Computed properties of V5Se2 (I4/mmm)

V5Se2 was derived from Nb5Se2 (I4/mmm; itself a constructed crystal) by replacing Nb by V.

We optimised the atoms and lattice with plane-wave rVV10 in the DFT code, keeping the symmetry. We then ran the hybrid HSE12 on the result. For comparison we relaxed it with r2SCAN+D3(BJ).

Computing times, on virtual CPUs of a shared AMD EPYC server
Method | k-points | One run
rVV10 | 10×10×10 | 41 s on 1 CPU
r2SCAN+D3(BJ) | 10×10×10 | 41 s on 1 CPU
HSE12 | 8×8×8 | 41 s on 8 CPUs
PBEsol+DMFT (w2dynamics) | 12×12×12 | not given
One run is the wall time to compute the 7-atom cell from scratch, at fixed geometry with those k-points, plus any analysis of its bands, orbitals and charges, which differs between methods. DMFT's k-points and times are for primitive cells, which can have fewer atoms, and one run covers its bands and all the iterations of its loop.

HSE12 tends to make a metal's bands too wide and its moments too large, so a GGA is often nearer to measurement. HSE12 is a refit of the screened hybrid HSE06, with more exact exchange. The density of states is a broadened average over interpolated bands, and can be 20% or more from the value at the Fermi level itself. The geometry comes from the rVV10 functional, which tends to make lattice constants too large, by up to about 3%.

{"space_group": "I4/mmm (No. 139)", "abc_angstrom": [3.155, 3.155, 22.502], "angles": [90, 90, 90], "sites": [["Se", "4e", 0, 0, 0.3174], ["V", "2a", 0, 0, 0], ["V", "4e", 0, 0, 0.1273], ["V", "4e", 0, 0, 0.4369]]}

Property | rVV10 | HSE12 | r2SCAN+D3(BJ)
Formation energy (eV/atom) | −0.329 | n/a | −0.439
Volume per atom (Å³) | 16.00 | n/a | 15.15
Bulk modulus (GPa) | 81 | n/a | n/a
Density of states at E_F (states/eV per atom) | 0.99 | 0.56 | 0.83
Shear modulus (GPa) | 32 | n/a | n/a
Highest phonon at Γ (cm⁻¹) | 311 | n/a | 331

It has no band gap in rVV10, and the states at the Fermi level are mainly V d. It has none in HSE12 either. Dynamical mean-field theory (PBEsol+DMFT in w2dynamics; U = 4.9 eV and J = 0.64 eV on V d; a static U of 3 eV on Se p) describes the paramagnet at 600 K. Such results depend on U and J, and some true Mott insulators stay metals. The paramagnet is a Fermi liquid. It has a mass enhancement of 1.3 and no large unscreened d moment.

At 0 K, rVV10 finds no imaginary vibration at the zone centre, though r2SCAN+D3(BJ) finds almost no stiffness against one strain.